Relaxed point defects in AgInZn2Te4 (I-42m)

Each is one defect in a periodic cell, named by the atoms that it adds and removes. Nearby atoms may have rearranged, and its site needn't be the most stable one. Unless it was free, the lattice is the bulk crystal's, which may come from another functional.

One interstitial H atom (Ag6HIn6Te24Zn12, charge +1), loosely relaxed in r2SCAN:
49
Lattice="3.1481 -9.4443 -6.2991 3.1481 9.4443 -6.2991 9.4443 -3.1481 6.2991" pbc="T T T"
Zn 6.324 -3.163 -9.415
Zn 9.556 -0.11 -9.295
Zn 6.192 3.262 -9.297
Te 4.682 -4.69 -7.965
Te 7.879 -1.605 -7.922
Te 4.694 1.58 -7.936
In 6.379 -6.222 -6.392
Ag 3.138 -3.134 -6.272
In 6.301 0.012 -6.253
Ag 9.44 3.146 -6.261
Ag 9.425 -3.183 -6.244
In 12.58 -0.017 -6.225
In 6.279 6.294 -6.23
H 3.836 -8.729 -5.338
Te 7.869 -4.728 -4.556
Te 4.7 -1.591 -4.605
Te 10.974 -1.604 -4.583
Te 7.898 1.587 -4.588
Te 4.696 4.684 -4.587
Te 14.145 -4.738 -4.535
Te 4.888 -7.708 -4.386
Zn 3.156 0.018 -3.157
Zn 9.469 -6.311 -3.111
Zn 6.279 -3.125 -3.122
Zn 12.558 -3.13 -3.104
Zn 9.439 0.003 -3.106
Zn 6.321 3.149 -3.133
Zn 12.575 3.15 -3.133
Zn 9.439 6.28 -3.115
Te 11.009 -10.982 -1.676
Te 1.605 -1.583 -1.685
Te 7.852 -1.565 -1.656
Te 4.763 1.535 -1.672
Te 11.035 1.563 -1.653
Te 7.88 -7.851 -1.613
Te 4.741 -4.708 -1.614
Te 11.024 -4.735 -1.642
Te 7.846 4.742 -1.642
Ag 12.264 5.966 -0.262
In 9.427 -3.153 0.026
Ag 6.312 -0.013 0.025
Ag 12.574 0.002 0.026
In 9.429 3.135 0.018
Te 11.027 -7.838 1.7
Te 7.845 -4.737 1.709
Te 4.758 -1.567 1.704
Te 11.029 -1.565 1.694
Te 7.852 1.551 1.702
Zn 9.465 0.002 3.14

One interstitial H atom (Ag6HIn6Te24Zn12, atomic moments summing to 0.6 μB), relaxed in r2SCAN:
49
Lattice="3.1481 -9.4443 -6.2991 3.1481 9.4443 -6.2991 9.4443 -3.1481 6.2991" pbc="T T T"
Zn 6.298 -3.143 -9.462
Zn 9.501 -0.156 -9.275
Zn 6.158 3.201 -9.269
Te 4.661 -4.617 -8.038
Te 7.861 -1.673 -7.881
Te 4.637 1.557 -7.872
In 6.295 -6.299 -6.411
Ag 3.133 -3.159 -6.268
Ag 9.454 3.155 -6.279
Ag 9.437 -3.232 -6.225
In 6.3 -0.015 -6.244
In 12.558 -0.002 -6.23
In 6.299 6.282 -6.248
H 3.956 -8.604 -5.333
Te 7.859 -4.747 -4.565
Te 14.144 -4.69 -4.573
Te 4.707 -1.629 -4.604
Te 10.973 -1.612 -4.579
Te 7.931 1.577 -4.621
Te 4.704 4.695 -4.599
Te 4.908 -7.694 -4.205
Zn 3.206 0.023 -3.162
Zn 6.345 3.144 -3.171
Zn 9.433 -6.295 -3.121
Zn 6.315 -3.155 -3.132
Zn 12.546 -3.144 -3.093
Zn 9.439 -0.007 -3.103
Zn 12.585 3.16 -3.129
Zn 9.455 6.289 -3.113
Te 11.013 -10.949 -1.683
Te 1.629 -1.567 -1.689
Te 4.84 1.528 -1.742
Te 11.026 1.576 -1.652
Te 7.86 4.74 -1.659
Te 7.866 -7.864 -1.632
Te 11.019 -4.75 -1.636
Te 4.741 -4.719 -1.63
Te 7.85 -1.558 -1.648
Ag 12.324 6.041 -0.249
In 9.434 -3.148 0.015
Ag 6.284 -0.014 0.022
In 9.421 3.144 0.028
Ag 12.532 0.015 0.056
Te 11.029 -7.852 1.72
Te 7.851 -4.735 1.703
Te 4.752 -1.567 1.713
Te 11.012 -1.571 1.719
Te 7.815 1.561 1.683
Zn 9.451 0.053 3.131
